Relaxed crystal structures

PdSeCl (P-1), relaxed in r2SCAN+rVV10:
{"group": "P-1", "cell": {"a": 5.548, "b": 5.889, "c": 4.138, "alpha": 80.19, "beta": 92.29, "gamma": 83.84}, "sites": [["Pd", "1a", 0, 0, 0], ["Pd", "1e", 0.5, 0.5, 0], ["Se", "2i", 0.1229, 0.3492, 0.1761], ["Cl", "2i", 0.635, 0.1902, 0.7406]]}

PdSe4Cl2 (I4mm), relaxed in r2SCAN+rVV10:
{"group": "I4mm", "cell": {"a": 10.067, "c": 7.229}, "sites": [["Pd", "4b", 0, 0.5, 0.152], ["Se", "8d", 0.2552, 0, 0.1842], ["Se", "8c", 0.1721, 0.1721, -0.0129], ["Cl", "8d", 0.2733, 0, 0.6655]]}

Pd2Se3Cl (P-1), relaxed in r2SCAN+rVV10:
{"group": "P-1", "cell": {"a": 8.284, "b": 7.926, "c": 4.17, "alpha": 76.8, "beta": 80.92, "gamma": 87.47}, "sites": [["Pd", "2i", 0.25, 0.7531, -0.015], ["Pd", "2i", 0.2573, 0.2554, -0.0394], ["Se", "2i", 0.473, 0.8651, 0.1946], ["Se", "2i", 0.0129, 0.6398, 0.8207], ["Se", "2i", 0.3672, 0.4728, 0.1797], ["Cl", "2i", 0.1608, 0.0362, 0.731]]}

PdSeCl (P-1), relaxed in r2SCAN+rVV10:
{"group": "P-1", "cell": {"a": 7.932, "b": 7.956, "c": 4.263, "alpha": 79.94, "beta": 83.24, "gamma": 84.2}, "sites": [["Pd", "2i", 0.2368, 0.7492, 0.0122], ["Pd", "2i", 0.2661, 0.2531, 0.9523], ["Cl", "2i", 0.4564, 0.8387, 0.263], ["Se", "2i", 0.006, 0.6373, 0.8246], ["Se", "2i", 0.3707, 0.4716, 0.1804], ["Cl", "2i", 0.1604, 0.0345, 0.7356]]}

Pd2Se3Cl (P-1), relaxed in r2SCAN+rVV10:
{"group": "P-1", "cell": {"a": 8.27, "b": 7.913, "c": 6.211, "alpha": 121.46, "beta": 124.99, "gamma": 87.27}, "sites": [["Pd", "2i", 0.2445, 0.7481, 0.9911], ["Pd", "2i", 0.2432, 0.2394, 0.9697], ["Se", "2i", 0.5674, 0.9648, 0.1953], ["Se", "2i", 0.9259, 0.5491, 0.8214], ["Se", "2i", 0.4591, 0.5655, 0.1839], ["Cl", "2i", 0.0349, 0.9047, 0.7413]]}

Pd3Se5Cl (P-1), relaxed in r2SCAN+rVV10:
{"group": "P-1", "cell": {"a": 13.167, "b": 8.033, "c": 6.07, "alpha": 121.53, "beta": 133.67, "gamma": 70.14}, "sites": [["Pd", "2i", 0.1663, 0.6656, 0.9955], ["Pd", "2i", 0.1631, 0.1589, 0.9732], ["Pd", "1d", 0.5, 0, 0], ["Pd", "1e", 0.5, 0.5, 0], ["Se", "2i", 0.3813, 0.7687, 0.1883], ["Se", "2i", 0.2873, 0.8933, 0.7993], ["Se", "2i", 0.9534, 0.5755, 0.8233], ["Se", "2i", 0.3034, 0.4115, 0.1813], ["Se", "2i", 0.3542, 0.2533, 0.8015], ["Cl", "2i", 0.0301, 0.8925, 0.7504]]}

Pd3Se5Cl (P31m), relaxed in r2SCAN+rVV10:
{"group": "P31m", "cell": {"a": 6.45, "c": 5.048}, "sites": [["Pd", "3c", 0.3346, 0, 0], ["Cl", "1a", 0, 0, 0.2779], ["Se", "2b", "1/3", "2/3", 0.2604], ["Se", "3c", 0.6594, 0, 0.7439]]}

Pd3Se5Cl (P-1), relaxed in r2SCAN+rVV10:
{"group": "P-1", "cell": {"a": 13.163, "b": 8.03, "c": 4.165, "alpha": 76.11, "beta": 75.21, "gamma": 70.11}, "sites": [["Pd", "2i", 0.1678, 0.6711, 0.977], ["Pd", "2i", 0.1728, 0.1723, 0.9438], ["Pd", "1d", 0.5, 0, 0], ["Pd", "1e", 0.5, 0.5, 0], ["Se", "2i", 0.3191, 0.7093, 0.1687], ["Se", "2i", 0.3556, 0.9629, 0.7797], ["Se", "2i", 0.0092, 0.6369, 0.8248], ["Se", "2i", 0.2423, 0.3545, 0.1644], ["Se", "2i", 0.4209, 0.3202, 0.7983], ["Cl", "2i", 0.1107, 0.9817, 0.7262]]}
